Relaxed structures from a DFT study of these cases:
- the reaction O-H* + Hf(NMe2)4 → O-Hf(NMe2)3* + HNMe2 (Hf(NMe2)4 = tetrakis(dimethylamido)hafnium) at a full inhibitor layer of acetic acid (bound by AcOH + OH* → C2H3O2* + H2O; 3.4 per nm²), less one molecule per cell, on amorphous SiO2 with 4.1 OH per nm²
- tetrakis(dimethylamido)hafnium adsorbed on a full inhibitor layer of acetic acid (bound by AcOH + OH* → C2H3O2* + H2O; 3.4 per nm²), less one molecule per cell, on amorphous SiO2 with 4.1 OH per nm²
- the reaction [C2H3O2]* + Hf(NMe2)4 → NMe2* + [C2H3O2]Hf(NMe2)3 (Hf(NMe2)4 = tetrakis(dimethylamido)hafnium) at a full inhibitor layer of acetic acid (bound by AcOH + OH* → C2H3O2* + H2O; 3.4 per nm²), less one molecule per cell, on amorphous SiO2 with 4.1 OH per nm²
- tetrakis(dimethylamido)hafnium adsorbed on a full inhibitor layer of acetic acid (bound by AcOH + OH* → C2H3O2* + H2O; 3.4 per nm²) on amorphous SiO2 with 4.1 OH per nm²
- the reaction [C2H3O2]* + Hf(NMe2)4 → NMe2* + [C2H3O2]Hf(NMe2)3 (Hf(NMe2)4 = tetrakis(dimethylamido)hafnium) at a full inhibitor layer of acetic acid (bound by AcOH + OH* → C2H3O2* + H2O; 3.4 per nm²) on amorphous SiO2 with 4.1 OH per nm²
- the reaction O-H* + Hf(NMe2)4 → O-Hf(NMe2)3* + HNMe2 (Hf(NMe2)4 = tetrakis(dimethylamido)hafnium) at a full inhibitor layer of acetic acid (bound by AcOH + OH* → C2H3O2* + H2O; 3.4 per nm²) on amorphous SiO2 with 4.1 OH per nm²

They can include metastable forms and reference structures, such as a clean host or a free molecule. Learned potentials proposed many of the starting structures, and made any amorphous part.

A slab (C18H46HfN4O65Si29), relaxed in r2SCAN+rVV10 with the first 34 atoms held:
163
Lattice="12.0481 0 0 -0.1842 12.0409 0 0 0 30" pbc="T T F"
H 6.495 8.504 6
H 1.397 2.37 6.221
H 5.891 4.253 6.189
H 11.44 11.547 6.236
O 0.269 11.591 6.618
O 0.771 2.226 6.933
O 8.161 3.645 7.092
H 10.633 4.226 7.212
Si 6.606 3.958 7.436
Si 6.571 8.685 7.449
Si 0.771 0.764 7.654
O 7.192 10.182 7.744
H 2.94 4.14 7.884
Si 9.444 3.98 8.027
O 5.941 2.668 8.148
O 7.549 7.546 8.092
O 5.076 8.57 8.086
O 2.237 0.405 8.21
O 6.488 5.182 8.481
O 9.145 0.083 8.704
O 11.695 0.874 8.784
O 9.067 5.368 8.81
O 3.884 10.753 8.875
O 9.703 2.679 8.951
Si 7.654 6.183 8.968
Si 7.948 10.878 9.001
Si 3.326 0.06 9.346
Si 10.2 1.178 9.301
Si 4.285 9.267 9.312
O 8.806 9.659 9.647
O 2.968 8.441 9.835
O 6.863 11.426 10.101
O 5.329 9.28 10.562
O 2.308 11.819 10.685
Si 3.002 4.3 9.331
O 3.005 5.894 9.476
O 4.475 1.163 9.661
Si 5.356 2.52 9.661
O 4.373 3.748 9.988
O 1.792 3.589 10.144
O 7.294 6.472 10.512
Si 2.845 7.025 10.588
O 6.533 2.653 10.786
O 10.332 1.096 10.907
Si 9.209 9.47 11.21
O 1.417 6.782 11.316
O 10.703 9.98 11.453
O 11.742 3.27 11.577
O 4.136 7.042 11.59
Si 1.315 3.314 11.672
O 9.002 7.961 11.741
Si 7.111 11.473 11.712
O 9.049 3.161 11.777
Si 10.466 2.356 11.932
Si 4.963 8.415 11.925
Si 7.598 2.457 11.987
Si 7.651 7.091 11.951
Si 2.006 0.297 12.132
O 7.893 0.875 12.073
O 8.214 10.38 12.089
O 1.984 1.929 12.216
O 0.308 11.837 12.274
O 6.405 7.978 12.524
O 1.74 4.571 12.632
Si 11.459 10.6 12.739
Si 1.211 6.106 12.792
O 5.892 11.226 12.753
O 3.99 9.251 12.901
O 7.913 5.912 13.015
O 2.762 11.608 13.229
O 0.32 9.375 13.256
O 10.761 1.793 13.418
O 11.732 6.103 13.37
O 7.082 2.835 13.489
O 1.959 7.215 13.73
O 10.385 11.197 13.826
Si 3.344 10.293 13.972
H 5.32 4.97 14.085
Si 1.157 8.502 14.332
Si 10.277 0.641 14.425
H 5.361 6.7 14.386
Si 5.905 11.328 14.392
O 9.287 4.243 14.501
Si 8.568 5.673 14.465
O 6.178 0.824 14.823
O 8.738 0.978 14.762
Si 7.39 1.875 14.777
O 9.648 6.85 14.795
C 5.183 5.733 14.857
Si 11.238 6.575 14.856
O 2.274 9.507 14.908
O 7.156 10.399 14.941
O 4.528 10.745 14.962
O 0.988 0.106 15.246
H 4.173 5.68 15.256
O 0.017 7.898 15.33
H 9.487 3.88 15.403
H 4.554 2.455 15.54
O 1.491 5.04 15.48
H 3.267 3.667 15.731
O 7.456 5.809 15.671
H 9.469 9.577 15.752
O 10.987 0.709 15.92
C 6.176 5.521 15.943
H 2.932 1.956 15.996
O 11.41 5.415 16.023
C 0.206 0.28 16.147
C 3.685 2.749 16.143
O 7.332 2.718 16.175
C 0.544 4.773 16.183
C 7.598 10.469 16.231
H 8.283 8.47 16.396
H 4.06 7.98 16.521
C 8.681 9.481 16.499
H 11.867 2.954 16.923
O 9.4 3.199 16.891
O 7.139 11.25 17.024
C 8.275 2.821 17.149
O 5.912 5.153 17.069
H 1.747 7.263 17.172
C 0.498 3.744 17.251
N 4.028 2.913 17.539
H 1.494 3.358 17.451
C 4.325 7.679 17.549
H 9.071 9.623 17.503
C 0.479 0.049 17.595
H 5.264 1.187 17.578
H 5.399 7.486 17.581
H 1.332 11.801 17.736
N 3.557 6.538 18.004
H 11.681 11.3 17.957
H 3.605 0.915 18.106
C 4.428 1.649 18.121
C 2.167 6.933 18.134
H 0.247 0.945 18.171
H 0.058 4.164 18.156
H 4.142 8.561 18.182
H 7.371 1.46 18.473
C 7.789 2.468 18.496
H 1.558 6.105 18.503
Hf 4.211 4.659 18.621
H 6.972 3.153 18.776
H 2.048 7.774 18.837
H 6.886 6.208 19.062
H 4.73 1.774 19.167
H 8.604 2.538 19.211
H 2.125 2.296 19.431
N 2.735 4.218 19.983
N 5.781 4.661 19.968
H 7.867 5.055 19.971
C 6.898 5.582 19.955
C 1.965 3.025 20.227
H 0.883 3.234 20.289
H 6.884 6.244 20.834
H 3.123 6.09 20.865
C 2.525 5.19 21.04
H 1.47 5.502 21.104
H 2.24 2.546 21.183
H 4.918 3.217 21.226
H 6.694 3.22 21.23
C 5.798 3.862 21.176
H 2.806 4.791 22.027
H 5.806 4.491 22.079

A slab (C18H46HfN4O65Si29), relaxed in r2SCAN+rVV10 with the first 34 atoms held:
163
Lattice="12.0481 0 0 -0.1842 12.0409 0 0 0 30" pbc="T T F"
H 6.495 8.504 6
H 1.397 2.37 6.221
H 5.891 4.253 6.189
H 11.44 11.547 6.236
O 0.269 11.591 6.618
O 0.771 2.226 6.933
O 8.161 3.645 7.092
H 10.633 4.226 7.212
Si 6.606 3.958 7.436
Si 6.571 8.685 7.449
Si 0.771 0.764 7.654
O 7.192 10.182 7.744
H 2.94 4.14 7.884
Si 9.444 3.98 8.027
O 5.941 2.668 8.148
O 7.549 7.546 8.092
O 5.076 8.57 8.086
O 2.237 0.405 8.21
O 6.488 5.182 8.481
O 9.145 0.083 8.704
O 11.695 0.874 8.784
O 9.067 5.368 8.81
O 3.884 10.753 8.875
O 9.703 2.679 8.951
Si 7.654 6.183 8.968
Si 7.948 10.878 9.001
Si 3.326 0.06 9.346
Si 10.2 1.178 9.301
Si 4.285 9.267 9.312
O 8.806 9.659 9.647
O 2.968 8.441 9.835
O 6.863 11.426 10.101
O 5.329 9.28 10.562
O 2.308 11.819 10.685
Si 3.003 4.302 9.331
O 2.99 5.894 9.49
O 4.469 1.166 9.661
Si 5.353 2.521 9.659
O 4.376 3.753 9.986
O 1.796 3.58 10.137
O 7.305 6.464 10.517
Si 2.838 7.031 10.599
O 6.53 2.643 10.78
O 10.342 1.101 10.902
Si 9.201 9.479 11.215
O 1.413 6.801 11.339
O 10.685 10.014 11.477
O 11.739 3.293 11.555
O 4.133 7.046 11.595
O 9.046 3.181 11.746
Si 1.309 3.322 11.664
O 9.013 7.966 11.736
Si 7.108 11.483 11.714
Si 10.462 2.376 11.908
Si 4.974 8.411 11.925
Si 7.609 2.455 11.969
Si 7.673 7.082 11.955
Si 2.003 0.3 12.129
O 7.921 0.876 12.062
O 8.191 10.37 12.093
O 1.966 1.929 12.208
O 0.318 11.827 12.34
O 6.411 7.954 12.525
O 1.745 4.575 12.623
Si 1.213 6.106 12.81
Si 11.433 10.602 12.781
O 5.883 11.272 12.753
O 3.999 9.261 12.893
O 7.985 5.911 13.016
O 0.269 9.353 13.294
O 2.748 11.631 13.251
O 10.742 1.815 13.383
O 11.746 6.086 13.418
O 7.098 2.836 13.466
H 5.703 4.72 13.83
O 1.964 7.212 13.754
O 10.393 11.23 13.881
Si 3.355 10.302 13.962
H 5.162 6.367 14.1
Si 10.299 0.697 14.443
Si 1.152 8.499 14.353
Si 5.911 11.354 14.4
Si 8.566 5.685 14.503
O 9.265 4.244 14.606
C 5.242 5.382 14.563
O 6.191 0.849 14.839
O 8.764 1.031 14.812
Si 7.399 1.905 14.777
H 4.25 5.027 14.828
Si 11.262 6.552 14.913
O 9.671 6.827 14.864
O 2.256 9.543 14.888
O 7.158 10.407 14.912
O 4.525 10.769 14.954
O 0.053 7.873 15.378
H 9.458 3.916 15.519
O 1.559 4.934 15.587
O 7.371 5.88 15.622
O 11.322 0.946 15.72
C 6.093 5.494 15.782
H 9.242 9.336 15.931
O 7.326 2.813 16.126
O 11.485 5.43 16.102
C 7.386 10.311 16.264
C 0.662 4.919 16.395
H 7.924 8.281 16.416
H 3.401 6.415 16.475
H 4.064 3.486 16.568
H 4.118 8.042 16.579
C 8.38 9.258 16.592
C 11.14 0.304 16.903
O 5.682 5.306 16.904
O 6.784 11.007 17.041
H 4.753 1.932 17.08
O 9.32 3.174 17.073
C 3.49 7.298 17.107
O 9.952 11.719 17.132
C 8.196 2.732 17.181
H 2.485 7.75 17.179
H 3.048 2.274 17.353
C 4.051 2.735 17.357
H 0.904 11.883 17.41
H 8.68 9.344 17.631
C 0.266 0.442 17.812
H 0.616 1.473 17.839
C 0.729 4.401 17.788
H 11.932 3.735 17.971
H 1.684 3.914 17.972
H 7.334 1.061 18.101
C 7.603 2.088 18.368
N 4.008 6.968 18.409
H 0.615 5.247 18.471
H 8.478 6.397 18.468
H 6.971 7.327 18.509
H 6.671 2.613 18.613
N 4.365 3.312 18.649
H 0.014 0.087 18.807
H 4.57 8.965 18.854
Hf 4.956 5.267 19.116
C 7.634 6.7 19.112
H 8.298 2.096 19.201
C 3.982 8.133 19.275
H 2.956 8.507 19.423
H 4.841 1.41 19.467
N 6.918 5.559 19.637
H 3.171 1.922 19.716
C 4.211 2.291 19.671
H 8.046 7.332 19.915
H 8.635 4.37 19.984
H 2.388 4.621 20.319
H 4.392 7.896 20.26
C 7.746 4.761 20.506
H 4.471 2.68 20.656
H 7.185 3.911 20.904
N 4.248 5.283 21.039
C 2.852 4.963 21.249
H 8.116 5.342 21.366
H 2.281 5.836 21.606
H 2.719 4.163 21.995
H 5.902 6.003 22.096
C 4.86 5.734 22.266
H 4.344 6.617 22.677
H 4.827 4.959 23.05

A slab (C18H46HfN4O65Si29), relaxed in r2SCAN+rVV10 with the first 34 atoms held:
163
Lattice="12.0481 0 0 -0.1842 12.0409 0 0 0 30" pbc="T T F"
H 6.495 8.504 6
H 1.397 2.37 6.221
H 5.891 4.253 6.189
H 11.44 11.547 6.236
O 0.269 11.591 6.618
O 0.771 2.226 6.933
O 8.161 3.645 7.092
H 10.633 4.226 7.212
Si 6.606 3.958 7.436
Si 6.571 8.685 7.449
Si 0.771 0.764 7.654
O 7.192 10.182 7.744
H 2.94 4.14 7.884
Si 9.444 3.98 8.027
O 5.941 2.668 8.148
O 7.549 7.546 8.092
O 5.076 8.57 8.086
O 2.237 0.405 8.21
O 6.488 5.182 8.481
O 9.145 0.083 8.704
O 11.695 0.874 8.784
O 9.067 5.368 8.81
O 3.884 10.753 8.875
O 9.703 2.679 8.951
Si 7.654 6.183 8.968
Si 7.948 10.878 9.001
Si 3.326 0.06 9.346
Si 10.2 1.178 9.301
Si 4.285 9.267 9.312
O 8.806 9.659 9.647
O 2.968 8.441 9.835
O 6.863 11.426 10.101
O 5.329 9.28 10.562
O 2.308 11.819 10.685
Si 3.001 4.3 9.332
O 2.998 5.895 9.478
O 4.475 1.164 9.661
Si 5.356 2.52 9.661
O 4.373 3.749 9.988
O 1.792 3.586 10.144
O 7.292 6.472 10.511
Si 2.844 7.027 10.591
O 6.535 2.651 10.784
O 10.335 1.098 10.908
Si 9.206 9.471 11.212
O 1.417 6.786 11.323
O 10.697 9.985 11.461
O 11.744 3.273 11.581
O 4.137 7.042 11.589
Si 1.317 3.313 11.674
O 9.003 7.959 11.74
Si 7.108 11.474 11.713
O 9.051 3.163 11.775
Si 10.468 2.357 11.933
Si 7.652 7.087 11.95
Si 4.964 8.415 11.926
Si 7.602 2.457 11.982
Si 2.004 0.296 12.133
O 7.896 0.874 12.075
O 8.205 10.374 12.092
O 1.984 1.927 12.216
O 0.306 11.836 12.273
O 6.404 7.97 12.527
O 1.746 4.57 12.632
Si 11.454 10.604 12.746
Si 1.213 6.104 12.797
O 5.886 11.233 12.752
O 3.992 9.25 12.903
O 7.922 5.903 13.007
O 2.762 11.604 13.224
O 0.315 9.375 13.261
O 10.757 1.797 13.42
O 11.735 6.09 13.378
O 7.084 2.84 13.483
O 1.957 7.21 13.74
O 10.381 11.203 13.835
Si 3.344 10.292 13.972
H 5.283 4.661 14.201
H 5.377 6.418 14.188
Si 1.154 8.502 14.335
Si 10.275 0.649 14.433
Si 5.898 11.34 14.392
O 9.282 4.24 14.521
Si 8.566 5.673 14.463
O 6.17 0.837 14.817
O 8.736 0.988 14.774
Si 7.387 1.883 14.774
C 5.181 5.556 14.823
O 9.649 6.847 14.792
Si 11.239 6.571 14.861
O 2.272 9.508 14.908
O 7.151 10.415 14.942
O 4.524 10.753 14.963
O 0.981 0.134 15.205
H 4.173 5.593 15.236
O 0.014 7.897 15.331
H 9.476 3.884 15.426
O 1.493 5.01 15.532
O 7.439 5.828 15.654
H 9.449 9.574 15.767
O 10.994 0.726 15.925
H 4.474 2.196 15.922
H 3.355 3.583 15.9
C 6.174 5.483 15.927
O 11.41 5.43 16.045
C 0.222 0.308 16.125
O 7.313 2.737 16.164
C 7.579 10.478 16.236
C 0.549 4.81 16.259
H 4.254 7.937 16.339
H 2.795 1.987 16.396
C 3.646 2.689 16.449
H 8.248 8.477 16.406
C 8.656 9.485 16.511
O 9.368 3.197 16.924
O 7.113 11.258 17.027
O 5.916 5.162 17.069
H 1.88 7.338 17.066
C 8.237 2.828 17.159
H 11.795 3.135 17.245
C 0.503 3.9 17.432
C 4.481 7.758 17.405
H 5.552 7.559 17.496
H 9.041 9.623 17.518
C 0.539 0.09 17.566
H 1.484 3.471 17.621
H 1.383 11.795 17.668
N 3.999 3.005 17.816
H 4.29 8.713 17.92
H 5.057 1.183 18.049
N 3.685 6.689 17.97
H 11.718 11.386 17.976
H 0.383 1.012 18.128
C 2.303 7.12 18.058
H 0.165 4.457 18.307
H 7.279 1.47 18.446
C 7.713 2.471 18.491
H 1.687 6.35 18.527
C 4.293 1.795 18.554
H 3.402 1.154 18.664
Hf 4.291 4.841 18.718
H 2.202 8.041 18.657
H 6.907 3.172 18.757
H 7.064 6.276 18.935
H 8.509 2.52 19.229
H 4.653 2.022 19.564
H 2.054 2.703 19.768
H 8.018 5.102 19.849
C 7.091 5.7 19.862
N 5.914 4.869 20
N 2.845 4.598 20.158
C 1.991 3.495 20.515
H 0.934 3.803 20.6
H 7.183 6.41 20.699
H 3.412 6.494 20.873
C 2.747 5.665 21.136
H 1.723 6.069 21.198
H 6.793 3.438 21.298
C 5.948 4.147 21.254
H 5.025 3.58 21.399
H 2.265 3.061 21.492
H 6.061 4.828 22.112
H 3.023 5.322 22.146

A slab (C10H22O65Si29), relaxed in r2SCAN+rVV10 with the first 34 atoms held:
126
Lattice="12.0481 0 0 -0.1842 12.0409 0 0 0 27.5" pbc="T T F"
H 6.495 8.504 6
H 1.397 2.37 6.221
H 5.891 4.253 6.189
H 11.44 11.547 6.235
O 0.269 11.591 6.618
O 0.771 2.226 6.933
O 8.161 3.645 7.092
H 10.633 4.226 7.212
Si 6.606 3.958 7.436
Si 6.571 8.685 7.449
Si 0.771 0.764 7.654
O 7.192 10.182 7.743
H 2.94 4.14 7.884
Si 9.444 3.98 8.027
O 5.941 2.668 8.148
O 7.549 7.546 8.092
O 5.076 8.57 8.086
O 2.237 0.405 8.21
O 6.488 5.182 8.481
O 9.145 0.083 8.704
O 11.695 0.874 8.784
O 9.067 5.368 8.81
O 3.884 10.753 8.875
O 9.703 2.679 8.951
Si 7.654 6.183 8.968
Si 7.948 10.878 9
Si 3.326 0.06 9.347
Si 10.2 1.178 9.301
Si 4.285 9.267 9.312
O 8.806 9.659 9.647
O 2.968 8.441 9.835
O 6.863 11.426 10.101
O 5.329 9.28 10.562
O 2.308 11.819 10.685
Si 3.003 4.295 9.33
O 2.994 5.889 9.476
O 4.472 1.164 9.658
Si 5.353 2.52 9.657
O 4.376 3.75 9.988
O 1.796 3.566 10.132
O 7.306 6.457 10.519
Si 2.841 7.025 10.585
O 6.543 2.643 10.763
O 10.337 1.104 10.908
Si 9.199 9.472 11.215
O 1.409 6.79 11.309
O 10.687 9.988 11.485
O 11.745 3.28 11.572
O 4.134 7.038 11.584
Si 1.319 3.308 11.664
O 9.004 7.961 11.737
Si 7.107 11.483 11.712
O 9.049 3.176 11.763
Si 10.465 2.37 11.924
Si 4.971 8.405 11.923
Si 7.603 2.463 11.966
Si 7.663 7.077 11.96
Si 1.997 0.286 12.135
O 7.907 0.881 12.072
O 8.193 10.373 12.09
O 1.97 1.917 12.214
O 0.305 11.815 12.293
O 6.408 7.959 12.522
O 1.758 4.571 12.605
O 5.878 11.262 12.746
Si 1.219 6.101 12.781
Si 11.424 10.61 12.78
O 4.005 9.243 12.905
O 7.962 5.92 13.035
O 2.756 11.591 13.224
O 10.739 1.827 13.42
O 7.054 2.861 13.446
O 11.751 6.071 13.386
O 0.242 9.375 13.353
O 1.958 7.221 13.714
O 10.343 11.248 13.84
Si 3.35 10.283 13.969
H 5.597 4.817 14.077
H 5.087 6.476 14.334
Si 10.232 0.695 14.436
Si 1.152 8.487 14.357
Si 5.889 11.375 14.385
Si 8.539 5.716 14.528
O 9.188 4.244 14.612
O 6.13 0.876 14.807
O 8.701 1.068 14.79
Si 7.335 1.938 14.761
C 5.191 5.504 14.822
O 9.698 6.823 14.849
Si 11.278 6.519 14.886
O 2.278 9.499 14.906
O 7.16 10.476 14.931
O 4.528 10.757 14.958
O 0.973 0.264 15.224
H 4.216 5.165 15.165
O 0.079 7.819 15.389
H 9.397 3.907 15.512
O 1.565 4.919 15.481
O 7.411 5.993 15.674
H 9.444 9.587 15.715
O 10.951 0.753 15.929
O 11.476 5.32 16.015
C 6.121 5.638 15.983
C 0.187 0.367 16.131
O 7.167 2.829 16.125
C 0.608 4.674 16.175
C 7.606 10.537 16.221
H 8.242 8.526 16.416
C 8.672 9.529 16.484
O 7.159 11.324 17.016
H 11.724 3.036 17.144
O 9.166 3.196 17.069
O 5.82 5.508 17.135
C 7.983 2.966 17.196
H 1.475 3.088 17.285
C 0.556 3.669 17.273
H 9.09 9.682 17.475
C 0.473 0.066 17.565
H 1.361 12.033 17.724
H 11.871 11.148 17.807
H 0.023 0.814 18.217
H 0.428 4.188 18.225
H 6.81 1.842 18.534
C 7.257 2.837 18.484
H 6.448 3.57 18.493
H 7.935 2.999 19.317

A slab (C18H46HfN4O65Si29), relaxed in r2SCAN+rVV10 with the first 34 atoms held:
163
Lattice="12.0481 0 0 -0.1842 12.0409 0 0 0 30" pbc="T T F"
H 6.495 8.504 6
H 1.397 2.37 6.221
H 5.891 4.253 6.189
H 11.44 11.547 6.236
O 0.269 11.591 6.618
O 0.771 2.226 6.933
O 8.161 3.645 7.092
H 10.633 4.226 7.212
Si 6.606 3.958 7.436
Si 6.571 8.685 7.449
Si 0.771 0.764 7.654
O 7.192 10.182 7.744
H 2.94 4.14 7.884
Si 9.444 3.98 8.027
O 5.941 2.668 8.148
O 7.549 7.546 8.092
O 5.076 8.57 8.086
O 2.237 0.405 8.21
O 6.488 5.182 8.481
O 9.145 0.083 8.704
O 11.695 0.874 8.784
O 9.067 5.368 8.81
O 3.884 10.753 8.875
O 9.703 2.679 8.951
Si 7.654 6.183 8.968
Si 7.948 10.878 9.001
Si 3.326 0.06 9.346
Si 10.2 1.178 9.301
Si 4.285 9.267 9.312
O 8.806 9.659 9.647
O 2.968 8.441 9.835
O 6.863 11.426 10.101
O 5.329 9.28 10.562
O 2.308 11.819 10.685
Si 3.017 4.307 9.325
O 3.072 5.902 9.433
O 4.477 1.159 9.659
Si 5.354 2.515 9.656
O 4.369 3.734 9.995
O 1.794 3.645 10.162
O 7.355 6.39 10.555
Si 2.871 7.018 10.552
O 6.534 2.653 10.772
O 10.301 1.07 10.909
O 1.404 6.775 11.194
Si 9.191 9.45 11.218
O 11.723 3.236 11.534
O 10.685 9.967 11.472
O 4.123 7.037 11.59
O 9.051 3.171 11.728
Si 1.286 3.326 11.667
Si 7.103 11.467 11.706
O 8.982 7.949 11.757
Si 10.445 2.343 11.909
Si 4.955 8.416 11.925
Si 7.602 2.481 11.965
Si 7.66 7.031 12.017
Si 1.967 0.297 12.121
O 7.838 0.886 12.119
O 8.22 10.395 12.088
O 1.962 1.942 12.213
O 0.254 11.868 12.25
O 6.393 7.955 12.484
O 1.603 4.605 12.653
Si 1.103 6.17 12.663
Si 11.415 10.63 12.749
O 5.854 11.151 12.683
O 3.95 9.263 12.864
O 11.603 6.301 13.141
O 7.913 5.971 13.225
O 2.675 11.581 13.226
O 0.281 9.429 13.31
O 10.678 1.848 13.433
O 7.167 2.949 13.467
O 1.885 7.185 13.671
H 5.178 5.876 13.772
O 10.326 11.261 13.816
Si 3.305 10.273 13.962
Si 1.131 8.491 14.329
Si 5.835 11.336 14.308
Si 10.196 0.686 14.439
O 6.074 0.879 14.555
Si 7.286 1.898 14.697
Si 11.178 6.612 14.702
O 8.678 1.088 14.841
Si 8.177 6.309 14.841
O 9.648 7.025 14.801
C 5.186 5.981 14.859
O 2.258 9.473 14.907
O 7.144 10.552 14.924
O 4.45 10.856 14.922
H 1.857 3.461 15.054
O 0.928 0.18 15.241
H 4.162 5.918 15.22
C 5.738 7.335 15.219
O 7.081 7.506 15.173
H 5.792 5.174 15.271
O 0.021 7.836 15.31
H 0.227 2.86 15.351
O 11.53 5.191 15.463
O 5.032 8.283 15.45
H 4.35 2.127 15.845
C 1.045 3.425 15.786
O 10.919 0.734 15.933
H 9.38 9.859 15.853
O 8.135 5.255 16.017
C 0.134 0.278 16.142
O 7.05 2.702 16.099
C 0.646 4.833 16.098
C 7.453 10.705 16.239
H 1.432 2.946 16.684
C 8.64 9.91 16.651
C 4.806 2.07 16.834
O 1.256 5.58 16.809
H 8.313 8.885 16.846
C 6.02 2.927 16.907
H 5.088 1.025 16.985
H 8.974 3.371 17.044
O 6.81 11.436 16.957
H 10.455 6.563 17.135
H 3.904 6.929 17.326
H 4.108 2.401 17.597
H 9.055 10.327 17.566
C 0.205 11.963 17.567
O 6.127 3.822 17.728
H 4.317 5.243 17.676
H 5.407 8.678 17.743
H 1.26 11.753 17.716
H 10.808 4.675 17.805
H 10.468 8.21 17.763
H 11.67 11.07 17.811
H 11.128 2.934 17.979
N 9.079 3.501 18.048
C 4.466 6.271 18.002
N 5.872 6.635 18.039
C 10.348 7.151 18.041
H 0.046 0.716 18.23
Hf 7.609 5.506 18.17
C 10.498 3.769 18.312
H 9.265 1.402 18.35
C 5.945 8.033 18.45
H 6.975 8.382 18.505
H 7.634 2.047 18.603
C 8.691 2.256 18.729
N 9.076 6.881 18.666
H 11.194 6.901 18.701
H 4 6.378 18.995
H 10.647 3.906 19.383
H 5.49 8.177 19.443
H 8.988 8.741 19.676
H 8.883 2.37 19.794
C 8.978 7.66 19.889
H 5.246 4.782 20.029
N 7.339 4.932 20.149
H 8.059 7.431 20.428
H 9.828 7.459 20.558
C 6.056 4.619 20.738
H 9.36 4.997 20.713
H 6.003 3.568 21.072
C 8.384 4.729 21.122
H 8.434 3.688 21.483
H 5.857 5.241 21.626
H 8.224 5.352 22.018

A slab (C16H39HfN3O65Si29), relaxed in r2SCAN+rVV10 with the first 34 atoms held:
153
Lattice="12.0481 0 0 -0.1842 12.0409 0 0 0 30" pbc="T T F"
H 6.495 8.504 6
H 1.397 2.37 6.221
H 5.891 4.253 6.189
H 11.44 11.547 6.235
O 0.269 11.591 6.618
O 0.771 2.226 6.933
O 8.161 3.645 7.092
H 10.633 4.226 7.212
Si 6.606 3.958 7.436
Si 6.571 8.685 7.449
Si 0.771 0.764 7.654
O 7.192 10.182 7.744
H 2.94 4.14 7.884
Si 9.444 3.98 8.027
O 5.941 2.668 8.148
O 7.549 7.546 8.092
O 5.076 8.57 8.086
O 2.237 0.405 8.21
O 6.488 5.182 8.481
O 9.145 0.083 8.704
O 11.695 0.874 8.784
O 9.067 5.368 8.81
O 3.884 10.753 8.875
O 9.703 2.679 8.951
Si 7.654 6.183 8.968
Si 7.948 10.878 9.001
Si 3.326 0.06 9.346
Si 10.2 1.178 9.301
Si 4.285 9.267 9.312
O 8.806 9.659 9.647
O 2.968 8.441 9.835
O 6.863 11.426 10.101
O 5.329 9.28 10.562
O 2.308 11.819 10.685
Si 3.013 4.3 9.324
O 3.046 5.895 9.442
O 4.475 1.16 9.66
Si 5.352 2.517 9.654
O 4.372 3.74 9.994
O 1.797 3.597 10.133
O 7.345 6.404 10.549
Si 2.853 7.016 10.56
O 6.542 2.65 10.757
O 10.321 1.09 10.911
O 1.4 6.754 11.229
Si 9.202 9.467 11.218
O 10.69 9.988 11.502
O 11.75 3.257 11.561
O 4.124 7.035 11.582
O 9.057 3.187 11.72
Si 1.321 3.316 11.66
O 8.995 7.96 11.741
Si 7.109 11.479 11.707
Si 10.459 2.368 11.91
Si 4.961 8.407 11.917
Si 7.609 2.489 11.952
Si 7.664 7.061 11.994
Si 1.981 0.289 12.129
O 7.856 0.895 12.113
O 8.219 10.398 12.087
O 1.979 1.926 12.209
O 0.278 11.845 12.3
O 6.399 7.967 12.493
O 1.728 4.584 12.611
Si 1.19 6.126 12.72
O 5.871 11.169 12.698
Si 11.384 10.65 12.803
O 3.986 9.238 12.899
O 7.934 6.011 13.202
O 2.72 11.585 13.224
O 11.711 6.131 13.287
O 10.666 1.887 13.439
O 7.135 2.968 13.436
O 0.183 9.433 13.436
O 1.93 7.271 13.616
O 10.281 11.318 13.826
Si 3.334 10.279 13.964
Si 5.866 11.361 14.327
H 5.602 5.765 14.438
H 4.285 6.957 14.436
Si 1.14 8.497 14.353
Si 10.164 0.746 14.456
O 6.063 0.903 14.564
Si 7.25 1.958 14.705
H 4.543 3.072 14.75
Si 8.249 6.35 14.784
Si 11.252 6.545 14.802
O 9.734 7.025 14.792
O 8.656 1.181 14.873
O 2.276 9.491 14.907
O 4.503 10.797 14.93
C 5.075 6.506 15.039
O 7.184 10.599 14.954
O 0.925 0.28 15.243
O 7.263 7.592 15.248
O 0.129 7.756 15.387
O 1.552 5.067 15.459
C 5.951 7.601 15.582
C 4.497 3.001 15.839
O 11.39 5.213 15.788
O 10.9 0.768 15.941
O 8.162 5.194 15.853
H 4.575 6.021 15.876
C 0.556 4.677 16.026
H 9.2 9.591 16.016
C 0.122 0.338 16.141
H 4.294 1.954 16.071
O 6.923 2.806 16.071
H 3.704 3.645 16.207
O 5.524 8.486 16.275
C 7.415 10.761 16.292
C 5.794 3.409 16.446
H 1.008 2.701 16.565
C 8.542 9.937 16.81
C 0.556 3.576 17.034
O 6.754 11.523 16.952
H 9.496 2.667 17.326
O 5.874 4.282 17.294
H 9.694 7.394 17.347
H 8.098 9.064 17.294
H 11.609 3.354 17.406
H 9.078 10.509 17.567
C 0.192 11.994 17.56
H 1.256 11.857 17.728
H 11.35 7 17.83
H 11.722 11.051 17.756
H 8.511 1.331 17.926
H 1.205 3.866 17.861
Hf 8.027 4.994 17.928
H 12.004 0.695 18.239
C 9.04 2.245 18.231
H 5.012 6.136 18.156
C 10.302 6.997 18.166
N 9.859 5.677 18.555
H 5.377 7.745 18.783
H 9.868 1.946 18.898
N 8.164 3.204 18.862
N 6.929 6.332 19.032
C 5.515 6.67 18.956
H 10.235 7.716 19
H 11.758 5.164 19.33
C 10.694 5.169 19.617
H 6.854 1.781 19.707
H 10.398 4.154 19.888
H 5.008 6.421 19.901
H 7.434 8.201 19.904
C 7.464 2.651 19.995
C 7.512 7.122 20.108
H 8.56 6.872 20.264
H 6.804 3.4 20.437
H 10.627 5.793 20.525
H 8.161 2.313 20.777
H 6.976 6.941 21.051
